Relaxed structures from a DFT study of these cases:
- a 2-atom Ir cluster on bare rutile TiO2(110)
- a single Ir adatom on bare rutile TiO2(110)
- a 3-atom Ir cluster on bare rutile TiO2(110)
- a 4-atom Ir cluster on bare rutile TiO2(110)
- a 5-atom Ir cluster on bare rutile TiO2(110)
- a 6-atom Ir cluster on bare rutile TiO2(110)

They can include metastable forms and reference structures, such as a clean host or a free molecule. Learned potentials proposed many of the starting structures, and made any amorphous part.

A slab (H12Ir4O78Ti36), relaxed in r2SCAN+rVV10 with the first 54 atoms held:
130
Lattice="10.9719 0 0 3.3121 10.4601 0 0 0 28.6" pbc="T T F"
H 0.693 0.504 2
H 3.074 2.247 2
H 5.455 3.991 2
H 7.836 5.734 2
H 10.216 7.477 2
H 12.597 9.221 2
H 6.2 1.511 2.433
O 2.484 1.582 2.391
O 4.865 3.325 2.391
H 8.581 3.255 2.433
H 10.962 4.998 2.433
O 7.245 5.068 2.391
H 2.371 6.741 2.433
O 9.626 6.812 2.391
H 4.751 8.485 2.433
O 12.007 8.555 2.391
H 7.132 10.228 2.433
O 3.415 10.298 2.391
O 6.676 0.872 3.001
O 9.057 2.615 3.001
O 11.438 4.358 3.001
O 2.846 6.102 3.001
O 5.227 7.845 3.001
O 7.608 9.588 3.001
Ti 0 0 4.27
Ti 5.486 0 4.27
O 9.032 0.152 4.27
O 4.321 1.591 4.27
Ti 2.381 1.743 4.27
Ti 7.867 1.743 4.27
O 11.413 1.895 4.27
O 6.701 3.335 4.27
Ti 4.761 3.487 4.27
Ti 10.247 3.487 4.27
O 2.821 3.639 4.27
O 9.082 5.078 4.27
Ti 1.656 5.23 4.27
Ti 7.142 5.23 4.27
O 5.202 5.382 4.27
O 11.463 6.822 4.27
Ti 4.037 6.973 4.27
Ti 9.523 6.973 4.27
O 7.583 7.125 4.27
O 2.871 8.565 4.27
Ti 6.417 8.717 4.27
Ti 11.903 8.717 4.27
O 9.964 8.869 4.27
O 5.252 10.308 4.27
O 6.676 0.872 5.538
O 9.057 2.615 5.538
O 11.438 4.358 5.538
O 2.846 6.102 5.538
O 5.227 7.845 5.538
O 7.608 9.588 5.538
O 2.436 1.747 6.3
O 4.758 3.448 6.3
O 7.169 5.216 6.283
O 9.551 6.961 6.3
O 11.923 8.697 6.301
O 3.334 10.442 6.284
Ti 8.331 6.059 7.435
Ti 13.151 9.589 7.436
O 8.647 0.698 7.523
Ti 1.286 0.905 7.454
O 11.011 2.45 7.522
Ti 5.906 4.289 7.453
O 9.499 4.507 7.546
O 4.805 5.941 7.523
O 11.884 6.258 7.547
O 7.189 7.665 7.523
Ti 10.743 7.822 7.467
O 3.301 8.003 7.547
O 9.577 9.407 7.519
Ti 6.714 0.843 7.639
O 4.757 1.006 7.592
Ti 9.078 2.601 7.637
O 7.139 2.754 7.565
O 2.422 4.197 7.58
Ti 11.459 4.334 7.63
Ti 2.872 6.081 7.632
Ti 5.243 7.828 7.64
Ti 7.634 9.551 7.637
O 5.684 9.724 7.566
Ti 3.611 2.575 7.68
O 2.325 1.707 8.802
O 4.827 3.538 8.801
O 7.181 5.255 8.816
O 14.262 10.442 8.818
O 9.538 6.98 8.853
O 11.906 8.714 8.854
O 6.767 0.774 9.531
O 9.113 2.577 9.543
O 11.393 4.379 9.52
O 2.85 6.16 9.522
O 5.256 7.789 9.545
O 7.685 9.48 9.532
O 4.352 1.56 10.399
O 2.827 3.64 10.605
Ti 7.199 5.206 10.597
Ti 9.527 6.998 10.642
Ti 11.892 8.729 10.642
Ti 3.333 10.409 10.599
Ti 5.44 0.071 10.817
Ti 2.407 1.683 10.829
O 6.813 3.391 10.845
Ti 4.824 3.455 10.823
Ti 12.604 5.274 10.845
O 5.178 10.228 10.844
Ti 7.997 1.757 10.943
O 11.421 1.787 10.943
O 5.316 5.352 10.937
Ti 6.377 8.607 10.946
O 9.048 0.091 11.018
Ti 10.324 3.467 11.009
O 9.128 5.126 10.993
Ti 4.046 6.901 11.012
O 11.452 6.85 10.996
O 7.649 7.103 11.019
O 2.825 8.543 10.996
O 9.99 8.846 11.028
O 6.586 1.071 12.096
O 9.098 2.616 12.082
O 11.655 4.206 12.065
O 2.945 5.84 12.069
O 5.225 7.813 12.084
O 7.453 9.752 12.096
Ir 3.05 3.359 12.671
Ir 3.377 0.894 13.096
Ir 5.302 2.299 13.082
Ir 3.615 2.611 14.898

A slab (H12Ir4O78Ti36), relaxed in r2SCAN+rVV10 with the first 54 atoms held:
130
Lattice="10.9719 0 0 3.3121 10.4601 0 0 0 28.6" pbc="T T F"
H 0.693 0.504 2
H 3.074 2.247 2
H 5.455 3.991 2
H 7.836 5.734 2
H 10.216 7.477 2
H 12.597 9.221 2
H 6.2 1.511 2.433
O 2.484 1.582 2.391
O 4.865 3.325 2.391
H 8.581 3.255 2.433
H 10.962 4.998 2.433
O 7.245 5.068 2.391
H 2.371 6.741 2.433
O 9.626 6.812 2.391
H 4.751 8.485 2.433
O 12.007 8.555 2.391
H 7.132 10.228 2.433
O 3.415 10.298 2.391
O 6.676 0.872 3.001
O 9.057 2.615 3.001
O 11.438 4.358 3.001
O 2.846 6.102 3.001
O 5.227 7.845 3.001
O 7.608 9.588 3.001
Ti 0 0 4.27
Ti 5.486 0 4.27
O 9.032 0.152 4.27
O 4.321 1.591 4.27
Ti 2.381 1.743 4.27
Ti 7.867 1.743 4.27
O 11.413 1.895 4.27
O 6.701 3.335 4.27
Ti 4.761 3.487 4.27
Ti 10.247 3.487 4.27
O 2.821 3.639 4.27
O 9.082 5.078 4.27
Ti 1.656 5.23 4.27
Ti 7.142 5.23 4.27
O 5.202 5.382 4.27
O 11.463 6.822 4.27
Ti 4.037 6.973 4.27
Ti 9.523 6.973 4.27
O 7.583 7.125 4.27
O 2.871 8.565 4.27
Ti 6.417 8.717 4.27
Ti 11.903 8.717 4.27
O 9.964 8.869 4.27
O 5.252 10.308 4.27
O 6.676 0.872 5.538
O 9.057 2.615 5.538
O 11.438 4.358 5.538
O 2.846 6.102 5.538
O 5.227 7.845 5.538
O 7.608 9.588 5.538
O 2.437 1.748 6.298
O 4.758 3.447 6.299
O 7.17 5.217 6.283
O 9.551 6.961 6.301
O 11.922 8.697 6.301
O 3.332 10.441 6.283
Ti 1.285 0.906 7.449
Ti 8.334 6.056 7.437
Ti 13.154 9.585 7.437
O 8.647 0.699 7.524
O 11.011 2.45 7.522
Ti 5.907 4.291 7.45
O 9.499 4.507 7.546
O 4.804 5.941 7.522
O 11.883 6.258 7.547
O 7.188 7.665 7.524
Ti 10.741 7.824 7.467
O 3.3 8.003 7.545
O 9.577 9.408 7.519
Ti 6.715 0.843 7.641
O 4.757 1.007 7.592
Ti 9.078 2.598 7.638
O 7.14 2.755 7.564
O 2.421 4.197 7.581
Ti 11.46 4.335 7.628
Ti 2.871 6.08 7.628
Ti 5.246 7.827 7.638
Ti 7.633 9.55 7.64
O 5.683 9.723 7.564
Ti 3.614 2.572 7.682
O 2.325 1.704 8.798
O 4.83 3.539 8.798
O 7.183 5.255 8.816
O 14.262 10.439 8.816
O 9.537 6.981 8.854
O 11.905 8.715 8.854
O 6.768 0.776 9.532
O 9.112 2.579 9.546
O 11.39 4.383 9.521
O 2.848 6.163 9.52
O 5.255 7.79 9.546
O 7.683 9.481 9.532
O 4.351 1.563 10.396
O 2.829 3.642 10.585
Ti 7.201 5.204 10.598
Ti 9.525 7.001 10.643
Ti 11.889 8.731 10.643
Ti 3.331 10.406 10.597
Ti 5.437 0.079 10.824
Ti 2.402 1.686 10.821
O 6.813 3.393 10.843
Ti 4.821 3.459 10.823
Ti 12.603 5.278 10.832
O 5.175 10.228 10.843
Ti 7.995 1.759 10.943
O 11.417 1.786 10.935
O 5.317 5.354 10.936
Ti 6.377 8.609 10.943
O 9.045 0.092 11.02
Ti 10.326 3.465 11.014
O 9.13 5.127 10.998
O 11.451 6.85 10.997
Ti 4.047 6.902 11.014
O 7.648 7.104 11.02
O 2.822 8.543 10.998
O 9.989 8.846 11.031
O 6.572 1.085 12.095
O 9.099 2.617 12.085
O 11.678 4.19 12.067
O 2.945 5.835 12.066
O 5.224 7.815 12.085
O 7.448 9.76 12.095
Ir 3.025 3.368 12.654
Ir 3.355 0.903 13.088
Ir 5.278 2.312 13.088
Ir 3.569 2.628 14.888

A slab (H12Ir4O78Ti36), relaxed in PBEsol with the first 54 atoms held:
130
Lattice="10.9719 0 0 3.3121 10.4601 0 0 0 28.6" pbc="T T F"
H 0.693 0.504 2
H 3.074 2.247 2
H 5.455 3.991 2
H 7.836 5.734 2
H 10.216 7.477 2
H 12.597 9.221 2
H 6.2 1.511 2.433
O 2.484 1.582 2.391
O 4.865 3.325 2.391
H 8.581 3.255 2.433
H 10.962 4.998 2.433
O 7.245 5.068 2.391
H 2.371 6.741 2.433
O 9.626 6.812 2.391
H 4.751 8.485 2.433
O 12.007 8.555 2.391
H 7.132 10.228 2.433
O 3.415 10.298 2.391
O 6.676 0.872 3.001
O 9.057 2.615 3.001
O 11.438 4.358 3.001
O 2.846 6.102 3.001
O 5.227 7.845 3.001
O 7.608 9.588 3.001
Ti 0 0 4.27
Ti 5.486 0 4.27
O 9.032 0.152 4.27
O 4.321 1.591 4.27
Ti 2.381 1.743 4.27
Ti 7.867 1.743 4.27
O 11.413 1.895 4.27
O 6.701 3.335 4.27
Ti 4.761 3.487 4.27
Ti 10.247 3.487 4.27
O 2.821 3.639 4.27
O 9.082 5.078 4.27
Ti 1.656 5.23 4.27
Ti 7.142 5.23 4.27
O 5.202 5.382 4.27
O 11.463 6.822 4.27
Ti 4.037 6.973 4.27
Ti 9.523 6.973 4.27
O 7.583 7.125 4.27
O 2.871 8.565 4.27
Ti 6.417 8.717 4.27
Ti 11.903 8.717 4.27
O 9.964 8.869 4.27
O 5.252 10.308 4.27
O 6.676 0.872 5.538
O 9.057 2.615 5.538
O 11.438 4.358 5.538
O 2.846 6.102 5.538
O 5.227 7.845 5.538
O 7.608 9.588 5.538
O 2.445 1.76 6.306
O 4.745 3.444 6.307
O 7.172 5.225 6.282
O 9.547 6.967 6.302
O 11.919 8.704 6.302
O 3.326 10.443 6.282
Ti 1.301 0.893 7.437
Ti 5.918 4.272 7.437
Ti 8.35 6.037 7.443
Ti 13.171 9.565 7.443
O 8.641 0.702 7.535
O 11.009 2.457 7.529
O 7.139 2.753 7.543
O 9.504 4.511 7.546
O 4.8 5.946 7.529
O 11.884 6.258 7.534
O 7.188 7.673 7.536
Ti 10.749 7.817 7.467
O 3.297 8 7.545
O 9.572 9.415 7.522
O 5.687 9.725 7.543
Ti 6.716 0.843 7.618
O 4.754 1.012 7.595
O 2.419 4.201 7.582
Ti 11.463 4.331 7.62
Ti 2.876 6.077 7.62
Ti 7.633 9.552 7.618
Ti 3.614 2.576 7.727
Ti 9.086 2.577 7.654
Ti 5.266 7.814 7.653
O 2.317 1.681 8.801
O 4.856 3.541 8.802
O 7.183 5.247 8.811
O 14.271 10.437 8.811
O 9.547 6.975 8.851
O 11.91 8.705 8.851
O 6.752 0.795 9.531
O 9.08 2.599 9.546
O 11.402 4.401 9.53
O 2.828 6.157 9.53
O 5.247 7.827 9.546
O 7.669 9.502 9.532
O 4.337 1.583 10.469
O 2.841 3.626 10.481
Ti 7.174 5.23 10.594
Ti 9.558 6.979 10.642
Ti 11.9 8.695 10.643
Ti 3.317 10.44 10.594
Ti 5.463 0.045 10.785
Ti 2.393 1.733 10.848
Ti 4.781 3.482 10.848
Ti 1.71 5.17 10.79
O 11.367 1.799 10.906
O 6.784 3.408 10.893
O 5.321 5.406 10.906
O 5.171 10.261 10.893
O 9.033 0.083 11.012
Ti 7.927 1.733 10.98
Ti 10.223 3.477 10.977
O 9.119 5.125 11.004
O 11.469 6.827 11.003
Ti 4.067 7.005 10.977
O 7.662 7.113 11.012
O 2.829 8.554 11.004
Ti 6.423 8.666 10.979
O 9.995 8.84 11.01
O 6.552 1.056 12.103
O 9.073 2.607 12.086
O 11.597 4.156 12.103
O 3.004 5.898 12.102
O 5.243 7.837 12.086
O 7.483 9.771 12.103
Ir 3.336 0.969 13.102
Ir 5.224 2.352 13.103
Ir 1.951 2.86 13.109
Ir 3.84 4.243 13.109

A slab (H12Ir4O78Ti36), relaxed in rev-vdW-DF2 with the first 54 atoms held:
130
Lattice="10.9719 0 0 3.3121 10.4601 0 0 0 28.6" pbc="T T F"
H 0.693 0.504 2
H 3.074 2.247 2
H 5.455 3.991 2
H 7.836 5.734 2
H 10.216 7.477 2
H 12.597 9.221 2
H 6.2 1.511 2.433
O 2.484 1.582 2.391
O 4.865 3.325 2.391
H 8.581 3.255 2.433
H 10.962 4.998 2.433
O 7.245 5.068 2.391
H 2.371 6.741 2.433
O 9.626 6.812 2.391
H 4.751 8.485 2.433
O 12.007 8.555 2.391
H 7.132 10.228 2.433
O 3.415 10.298 2.391
O 6.676 0.872 3.001
O 9.057 2.615 3.001
O 11.438 4.358 3.001
O 2.846 6.102 3.001
O 5.227 7.845 3.001
O 7.608 9.588 3.001
Ti 0 0 4.27
Ti 5.486 0 4.27
O 9.032 0.152 4.27
O 4.321 1.591 4.27
Ti 2.381 1.743 4.27
Ti 7.867 1.743 4.27
O 11.413 1.895 4.27
O 6.701 3.335 4.27
Ti 4.761 3.487 4.27
Ti 10.247 3.487 4.27
O 2.821 3.639 4.27
O 9.082 5.078 4.27
Ti 1.656 5.23 4.27
Ti 7.142 5.23 4.27
O 5.202 5.382 4.27
O 11.463 6.822 4.27
Ti 4.037 6.973 4.27
Ti 9.523 6.973 4.27
O 7.583 7.125 4.27
O 2.871 8.565 4.27
Ti 6.417 8.717 4.27
Ti 11.903 8.717 4.27
O 9.964 8.869 4.27
O 5.252 10.308 4.27
O 6.676 0.872 5.538
O 9.057 2.615 5.538
O 11.438 4.358 5.538
O 2.846 6.102 5.538
O 5.227 7.845 5.538
O 7.608 9.588 5.538
O 2.438 1.762 6.324
O 4.744 3.45 6.325
O 7.168 5.221 6.297
O 9.548 6.965 6.315
O 11.92 8.703 6.315
O 3.329 10.445 6.297
Ti 1.274 0.934 7.466
Ti 5.886 4.31 7.467
Ti 8.319 6.075 7.46
Ti 10.72 7.855 7.488
O 9.573 9.414 7.54
Ti 13.142 9.606 7.46
O 8.642 0.701 7.553
Ti 6.694 0.874 7.643
O 4.753 1.014 7.617
O 11.008 2.456 7.554
O 7.138 2.756 7.568
O 2.419 4.199 7.608
Ti 11.44 4.361 7.645
O 9.501 4.511 7.567
O 4.8 5.946 7.554
Ti 2.854 6.107 7.646
O 11.884 6.258 7.554
O 7.188 7.672 7.554
O 3.296 8.002 7.566
Ti 7.61 9.581 7.642
O 5.683 9.726 7.568
Ti 9.068 2.607 7.685
Ti 5.242 7.84 7.685
Ti 3.584 2.616 7.752
O 2.32 1.683 8.847
O 4.852 3.537 8.847
O 7.187 5.248 8.846
O 14.268 10.433 8.845
O 9.546 6.974 8.886
O 11.909 8.705 8.887
O 6.752 0.801 9.563
O 9.077 2.602 9.584
O 11.398 4.403 9.565
O 2.827 6.162 9.565
O 5.245 7.832 9.584
O 7.663 9.504 9.563
O 4.338 1.581 10.548
O 2.84 3.627 10.552
Ti 7.172 5.227 10.634
Ti 3.319 10.44 10.635
Ti 9.557 6.977 10.685
Ti 11.902 8.695 10.685
Ti 5.468 0.036 10.828
Ti 1.705 5.176 10.836
Ti 2.395 1.732 10.915
O 11.368 1.804 10.949
O 6.782 3.403 10.941
Ti 4.781 3.479 10.915
O 5.315 5.407 10.95
O 5.176 10.261 10.941
Ti 7.926 1.73 11.033
Ti 10.222 3.476 11.031
Ti 4.066 7.003 11.031
Ti 6.424 8.664 11.033
O 9.034 0.086 11.058
O 9.116 5.122 11.052
O 11.468 6.827 11.053
O 7.657 7.113 11.058
O 2.832 8.555 11.053
O 9.993 8.841 11.057
O 6.556 1.038 12.16
O 9.073 2.605 12.153
O 11.592 4.171 12.161
O 2.99 5.907 12.161
O 5.244 7.835 12.153
O 7.497 9.762 12.16
Ir 3.33 0.957 13.205
Ir 5.237 2.352 13.205
Ir 1.939 2.857 13.209
Ir 3.846 4.253 13.209

A slab (H12Ir4O78Ti36), relaxed in PBEsol with the first 54 atoms held:
130
Lattice="10.9719 0 0 3.3121 10.4601 0 0 0 28.6" pbc="T T F"
H 0.693 0.504 2
H 3.074 2.247 2
H 5.455 3.991 2
H 7.836 5.734 2
H 10.216 7.477 2
H 12.597 9.221 2
H 6.2 1.511 2.433
O 2.484 1.582 2.391
O 4.865 3.325 2.391
H 8.581 3.255 2.433
H 10.962 4.998 2.433
O 7.245 5.068 2.391
H 2.371 6.741 2.433
O 9.626 6.812 2.391
H 4.751 8.485 2.433
O 12.007 8.555 2.391
H 7.132 10.228 2.433
O 3.415 10.298 2.391
O 6.676 0.872 3.001
O 9.057 2.615 3.001
O 11.438 4.358 3.001
O 2.846 6.102 3.001
O 5.227 7.845 3.001
O 7.608 9.588 3.001
Ti 0 0 4.27
Ti 5.486 0 4.27
O 9.032 0.152 4.27
O 4.321 1.591 4.27
Ti 2.381 1.743 4.27
Ti 7.867 1.743 4.27
O 11.413 1.895 4.27
O 6.701 3.335 4.27
Ti 4.761 3.487 4.27
Ti 10.247 3.487 4.27
O 2.821 3.639 4.27
O 9.082 5.078 4.27
Ti 1.656 5.23 4.27
Ti 7.142 5.23 4.27
O 5.202 5.382 4.27
O 11.463 6.822 4.27
Ti 4.037 6.973 4.27
Ti 9.523 6.973 4.27
O 7.583 7.125 4.27
O 2.871 8.565 4.27
Ti 6.417 8.717 4.27
Ti 11.903 8.717 4.27
O 9.964 8.869 4.27
O 5.252 10.308 4.27
O 6.676 0.872 5.538
O 9.057 2.615 5.538
O 11.438 4.358 5.538
O 2.846 6.102 5.538
O 5.227 7.845 5.538
O 7.608 9.588 5.538
O 2.449 1.756 6.299
O 4.749 3.44 6.302
O 7.172 5.229 6.284
O 9.547 6.966 6.306
O 11.92 8.704 6.307
O 3.32 10.443 6.284
Ti 1.291 0.897 7.424
Ti 5.916 4.283 7.429
Ti 8.331 6.065 7.449
O 8.649 0.704 7.541
O 11.004 2.452 7.516
O 9.5 4.51 7.54
O 4.806 5.949 7.516
O 11.883 6.26 7.544
O 7.184 7.666 7.54
Ti 10.751 7.813 7.465
O 3.298 8.003 7.54
O 9.573 9.413 7.542
Ti 13.147 9.592 7.451
O 4.757 1.009 7.602
Ti 9.077 2.612 7.598
O 7.141 2.759 7.555
O 2.421 4.199 7.589
Ti 11.466 4.328 7.635
Ti 2.879 6.073 7.634
Ti 5.235 7.835 7.596
O 5.68 9.725 7.552
Ti 6.718 0.833 7.695
Ti 3.628 2.558 7.704
Ti 7.643 9.546 7.694
O 2.297 1.703 8.787
O 4.839 3.566 8.791
O 7.193 5.24 8.82
O 3.307 10.422 8.822
O 9.538 6.984 8.859
O 11.903 8.716 8.859
O 9.105 2.597 9.541
O 11.386 4.391 9.521
O 2.846 6.17 9.522
O 5.242 7.805 9.54
O 6.753 0.8 9.557
O 7.659 9.505 9.557
O 4.332 1.59 10.306
O 2.821 3.658 10.568
Ti 7.214 5.195 10.601
Ti 9.523 7.025 10.646
Ti 11.867 8.742 10.647
Ti 3.335 10.39 10.602
Ti 2.376 1.699 10.784
Ti 4.821 3.483 10.794
Ti 12.598 5.289 10.843
Ti 5.366 0.176 10.948
Ti 8.037 1.764 10.9
O 11.407 1.787 10.91
O 6.806 3.392 10.889
O 5.32 5.361 10.919
Ti 6.361 8.566 10.9
O 5.178 10.238 10.912
O 9.054 0.098 11.018
Ti 10.326 3.481 11.008
O 9.135 5.135 11.011
Ti 4.031 6.906 11.006
O 11.449 6.854 11.004
O 7.641 7.097 11.017
O 2.814 8.542 11.01
O 9.988 8.849 11.037
O 6.639 1.073 12.129
O 9.114 2.619 12.072
O 11.694 4.173 12.066
O 2.952 5.822 12.065
O 5.22 7.8 12.072
O 7.448 9.683 12.13
Ir 3.031 3.343 12.607
Ir 3.375 0.849 12.986
Ir 5.3 2.258 13.004
Ir 3.618 2.513 14.808

A slab (H12Ir4O78Ti36), relaxed in rev-vdW-DF2 with the first 54 atoms held:
130
Lattice="10.9719 0 0 3.3121 10.4601 0 0 0 28.6" pbc="T T F"
H 0.693 0.504 2
H 3.074 2.247 2
H 5.455 3.991 2
H 7.836 5.734 2
H 10.216 7.477 2
H 12.597 9.221 2
H 6.2 1.511 2.433
O 2.484 1.582 2.391
O 4.865 3.325 2.391
H 8.581 3.255 2.433
H 10.962 4.998 2.433
O 7.245 5.068 2.391
H 2.371 6.741 2.433
O 9.626 6.812 2.391
H 4.751 8.485 2.433
O 12.007 8.555 2.391
H 7.132 10.228 2.433
O 3.415 10.298 2.391
O 6.676 0.872 3.001
O 9.057 2.615 3.001
O 11.438 4.358 3.001
O 2.846 6.102 3.001
O 5.227 7.845 3.001
O 7.608 9.588 3.001
Ti 0 0 4.27
Ti 5.486 0 4.27
O 9.032 0.152 4.27
O 4.321 1.591 4.27
Ti 2.381 1.743 4.27
Ti 7.867 1.743 4.27
O 11.413 1.895 4.27
O 6.701 3.335 4.27
Ti 4.761 3.487 4.27
Ti 10.247 3.487 4.27
O 2.821 3.639 4.27
O 9.082 5.078 4.27
Ti 1.656 5.23 4.27
Ti 7.142 5.23 4.27
O 5.202 5.382 4.27
O 11.463 6.822 4.27
Ti 4.037 6.973 4.27
Ti 9.523 6.973 4.27
O 7.583 7.125 4.27
O 2.871 8.565 4.27
Ti 6.417 8.717 4.27
Ti 11.903 8.717 4.27
O 9.964 8.869 4.27
O 5.252 10.308 4.27
O 6.676 0.872 5.538
O 9.057 2.615 5.538
O 11.438 4.358 5.538
O 2.846 6.102 5.538
O 5.227 7.845 5.538
O 7.608 9.588 5.538
O 2.441 1.749 6.313
O 4.756 3.445 6.315
O 7.173 5.217 6.298
O 9.553 6.96 6.319
O 11.922 8.695 6.319
O 3.332 10.439 6.298
O 8.648 0.698 7.547
Ti 1.291 0.905 7.465
O 11.011 2.45 7.542
Ti 5.907 4.286 7.467
O 4.806 5.941 7.542
Ti 8.327 6.064 7.46
O 7.189 7.665 7.547
Ti 10.737 7.831 7.492
O 9.576 9.408 7.544
Ti 13.149 9.595 7.46
O 4.757 1.007 7.621
O 7.142 2.756 7.589
O 2.423 4.195 7.602
Ti 11.456 4.34 7.649
O 9.502 4.506 7.57
Ti 2.869 6.086 7.648
O 11.885 6.256 7.568
O 3.301 8 7.57
O 5.682 9.722 7.588
Ti 6.711 0.847 7.682
Ti 3.609 2.582 7.714
Ti 9.083 2.601 7.666
Ti 5.243 7.824 7.666
Ti 7.632 9.556 7.682
O 2.32 1.701 8.83
O 4.835 3.543 8.831
O 7.188 5.256 8.852
O 9.54 6.981 8.895
O 11.904 8.713 8.895
O 14.26 10.435 8.852
O 6.771 0.773 9.575
O 9.116 2.577 9.588
O 11.392 4.383 9.559
O 2.848 6.162 9.558
O 5.258 7.787 9.588
O 7.684 9.478 9.575
O 4.352 1.562 10.433
O 2.831 3.64 10.613
Ti 7.206 5.202 10.64
Ti 3.333 10.401 10.639
Ti 9.528 7.001 10.692
Ti 11.888 8.73 10.692
Ti 5.436 0.084 10.902
Ti 2.406 1.68 10.865
O 6.818 3.387 10.886
Ti 4.827 3.453 10.867
Ti 12.605 5.277 10.859
O 5.18 10.222 10.886
Ti 8.005 1.758 10.991
O 11.415 1.782 10.981
O 5.322 5.354 10.983
Ti 6.377 8.599 10.99
O 9.046 0.09 11.082
Ti 10.333 3.464 11.073
O 9.139 5.124 11.055
O 11.455 6.846 11.06
Ti 4.047 6.896 11.072
O 7.651 7.103 11.082
O 2.823 8.534 11.054
O 9.986 8.85 11.095
O 9.105 2.618 12.15
O 11.704 4.171 12.129
O 2.956 5.806 12.128
O 5.223 7.81 12.149
O 6.572 1.098 12.165
O 7.437 9.764 12.166
Ir 3.009 3.391 12.691
Ir 3.342 0.909 13.155
Ir 5.275 2.326 13.158
Ir 3.536 2.666 14.95

A slab (H12Ir5O78Ti36, net moment 3 μB), relaxed in r2SCAN+rVV10 with the first 54 atoms held:
131
Lattice="10.9719 0 0 3.3121 10.4601 0 0 0 28.6" pbc="T T F"
H 0.693 0.504 2
H 3.074 2.247 2
H 5.455 3.991 2
H 7.836 5.734 2
H 10.216 7.477 2
H 12.597 9.221 2
H 6.2 1.511 2.433
O 2.484 1.582 2.391
O 4.865 3.325 2.391
H 8.581 3.255 2.433
H 10.962 4.998 2.433
O 7.245 5.068 2.391
H 2.371 6.741 2.433
O 9.626 6.812 2.391
H 4.751 8.485 2.433
O 12.007 8.555 2.391
H 7.132 10.228 2.433
O 3.415 10.298 2.391
O 6.676 0.872 3.001
O 9.057 2.615 3.001
O 11.438 4.358 3.001
O 2.846 6.102 3.001
O 5.227 7.845 3.001
O 7.608 9.588 3.001
Ti 0 0 4.27
Ti 5.486 0 4.27
O 9.032 0.152 4.27
O 4.321 1.591 4.27
Ti 2.381 1.743 4.27
Ti 7.867 1.743 4.27
O 11.413 1.895 4.27
O 6.701 3.335 4.27
Ti 4.761 3.487 4.27
Ti 10.247 3.487 4.27
O 2.821 3.639 4.27
O 9.082 5.078 4.27
Ti 1.656 5.23 4.27
Ti 7.142 5.23 4.27
O 5.202 5.382 4.27
O 11.463 6.822 4.27
Ti 4.037 6.973 4.27
Ti 9.523 6.973 4.27
O 7.583 7.125 4.27
O 2.871 8.565 4.27
Ti 6.417 8.717 4.27
Ti 11.903 8.717 4.27
O 9.964 8.869 4.27
O 5.252 10.308 4.27
O 6.676 0.872 5.538
O 9.057 2.615 5.538
O 11.438 4.358 5.538
O 2.846 6.102 5.538
O 5.227 7.845 5.538
O 7.608 9.588 5.538
O 2.423 1.715 6.282
O 4.776 3.455 6.285
O 7.18 5.207 6.284
O 9.561 6.95 6.29
O 11.938 8.692 6.294
O 3.337 10.439 6.29
Ti 8.348 6.044 7.417
Ti 10.784 7.849 7.419
O 8.632 0.7 7.515
Ti 1.24 0.806 7.534
O 11.002 2.45 7.505
Ti 3.583 2.571 7.53
O 2.429 4.211 7.529
Ti 5.898 4.284 7.52
O 4.802 5.929 7.506
O 7.198 7.658 7.504
O 9.583 9.41 7.502
Ti 6.718 0.864 7.619
O 4.751 0.998 7.589
Ti 9.095 2.589 7.629
O 7.148 2.748 7.568
Ti 11.477 4.305 7.605
O 9.504 4.493 7.562
Ti 2.854 6.109 7.571
O 11.891 6.247 7.56
Ti 5.265 7.794 7.643
O 3.315 7.988 7.555
Ti 7.662 9.54 7.581
Ti 13.205 9.637 7.57
O 5.699 9.714 7.57
O 2.31 1.799 8.738
O 10.944 0 8.835
O 4.844 3.506 8.804
O 7.175 5.243 8.82
O 9.544 6.965 8.844
O 11.907 8.717 8.846
O 6.791 0.76 9.538
O 11.404 4.326 9.517
O 2.873 6.152 9.53
O 5.291 7.712 9.541
O 7.731 9.436 9.508
O 9.118 2.539 9.575
O 2.874 3.635 10.437
O 5.322 10.264 10.399
O 4.358 1.548 10.518
Ti 2.488 1.66 10.63
Ti 7.177 5.206 10.603
Ti 9.577 6.943 10.614
Ti 11.948 8.684 10.636
Ti 1.697 5.101 10.783
Ti 6.47 8.704 10.846
Ti 8.888 10.403 10.819
Ti 4.805 3.411 10.865
O 6.778 3.365 10.879
O 11.479 6.799 10.938
Ti 4.031 6.857 10.898
Ti 7.96 1.682 11
Ti 10.201 3.449 10.968
O 9.112 5.09 10.986
O 5.333 5.375 10.995
O 7.644 7.089 10.992
O 2.83 8.443 10.968
O 10.018 8.803 11.024
Ti 3.477 10.331 11.035
O 9.071 0.037 11.099
O 11.446 1.776 11.15
O 7.569 9.695 12.033
O 6.535 0.993 12.116
O 9.059 2.602 12.105
O 11.56 4.229 12.067
O 3.001 5.818 12.093
O 5.154 7.938 12.139
Ir 1.811 2.628 12.854
Ir 4.599 9.567 13.03
Ir 3.124 0.725 13.142
Ir 3.698 4.029 13.122
Ir 5.098 2.145 13.242
